Relaxed crystal structures

BaZn(CO3)2 (R-3m), relaxed in r2SCAN:
{"group": "R-3m", "cell": {"a": 5.027, "c": 16.77}, "sites": [["Ba", "3a", 0, 0, 0], ["Zn", "3b", 0, 0, 0.5], ["C", "6c", 0, 0, 0.2411], ["O", "18h", 0.1474, 0.8526, 0.2439]]}

Ba2Zn3As2O2 (I4/mmm), relaxed in r2SCAN:
{"group": "I4/mmm", "cell": {"a": 4.168, "c": 19.915}, "sites": [["Ba", "4e", 0, 0, 0.4113], ["Zn", "2a", 0, 0, 0], ["Zn", "4d", 0, 0.5, 0.25], ["As", "4e", 0, 0, 0.1753], ["O", "4c", 0, 0.5, 0]]}

Ba2ZnO2Br2 (I4/mmm), relaxed in r2SCAN:
{"group": "I4/mmm", "cell": {"a": 4.249, "c": 17.208}, "sites": [["Ba", "4e", 0, 0, 0.3982], ["Zn", "2a", 0, 0, 0], ["Br", "4e", 0, 0, 0.179], ["O", "4c", 0, 0.5, 0]]}

Ba2ZnO2Cl2 (I4/mmm), relaxed in r2SCAN:
{"group": "I4/mmm", "cell": {"a": 4.206, "c": 16.113}, "sites": [["Ba", "4e", 0, 0, 0.3905], ["Zn", "2a", 0, 0, 0], ["Cl", "4e", 0, 0, 0.1797], ["O", "4c", 0, 0.5, 0]]}

Ba3ZnON2 (P4/mmm), relaxed in r2SCAN:
{"group": "P4/mmm", "cell": {"a": 4.107, "c": 9.167}, "sites": [["Zn", "1a", 0, 0, 0], ["N", "2g", 0, 0, 0.1989], ["Ba", "1b", 0, 0, 0.5], ["Ba", "2h", 0.5, 0.5, 0.2182], ["O", "1d", 0.5, 0.5, 0.5]]}

KBa2Zn2N3 (I4/mmm), relaxed in r2SCAN:
{"group": "I4/mmm", "cell": {"a": 4.199, "c": 19.911}, "sites": [["N", "2a", 0, 0, 0], ["K", "2b", 0, 0, 0.5], ["Zn", "4e", 0, 0, 0.0895], ["N", "4e", 0, 0, 0.1804], ["Ba", "4e", 0, 0, 0.3113]]}

Ba2ZnI4F2 (P-4m2), relaxed in r2SCAN:
{"group": "P-4m2", "cell": {"a": 4.44, "c": 15.446}, "sites": [["F", "1a", 0, 0, 0], ["F", "1b", 0.5, 0.5, 0], ["Zn", "1d", 0, 0, 0.5], ["Ba", "2g", 0, 0.5, 0.0948], ["I", "2g", 0, 0.5, 0.7981], ["I", "2g", 0, 0.5, 0.4037]]}

Ba2ZnBr4F2 (P-4m2), relaxed in r2SCAN:
{"group": "P-4m2", "cell": {"a": 4.314, "c": 13.128}, "sites": [["F", "1a", 0, 0, 0], ["F", "1b", 0.5, 0.5, 0], ["Zn", "1d", 0, 0, 0.5], ["Ba", "2g", 0, 0.5, 0.1162], ["Br", "2g", 0, 0.5, 0.781], ["Br", "2g", 0, 0.5, 0.4064]]}

Ba2ZnBr4F2 (Pm), relaxed in r2SCAN:
{"group": "Pm", "cell": {"a": 4.603, "b": 4.44, "c": 11.848, "beta": 89.35}, "sites": [["F", "1a", 0, 0, 0], ["F", "1b", 0.5035, 0.5, 0.0007], ["Ba", "1b", 0.0013, 0.5, 0.1074], ["Ba", "1a", 0.5057, 0, 0.8664], ["Br", "1a", 0.4977, 0, 0.228], ["Br", "1b", 1.018, 0.5, 0.3987], ["Zn", "1a", 0.2744, 0, 0.4247], ["Br", "1a", 0.5708, 0, 0.58], ["Br", "1b", 0.0117, 0.5, 0.7855]]}

Ba2ZnO2Br2 (C2/m), relaxed in r2SCAN:
{"group": "C2/m", "cell": {"a": 11.833, "b": 4.25, "c": 8.209, "beta": 121.79}, "sites": [["Zn", "2a", 0, 0, 0], ["Ba", "4i", 0.8028, 0, 0.2375], ["O", "4i", 0.1687, 0, 0.0601], ["Br", "4i", 0.5686, 0, 0.3479]]}

Ba2ZnO2I2 (C2/m), relaxed in r2SCAN:
{"group": "C2/m", "cell": {"a": 12.166, "b": 4.402, "c": 8.749, "beta": 122.98}, "sites": [["Zn", "2a", 0, 0, 0], ["Ba", "4i", 0.7954, 0, 0.2157], ["O", "4i", 0.1661, 0, 0.0562], ["I", "4i", 0.5705, 0, 0.3477]]}
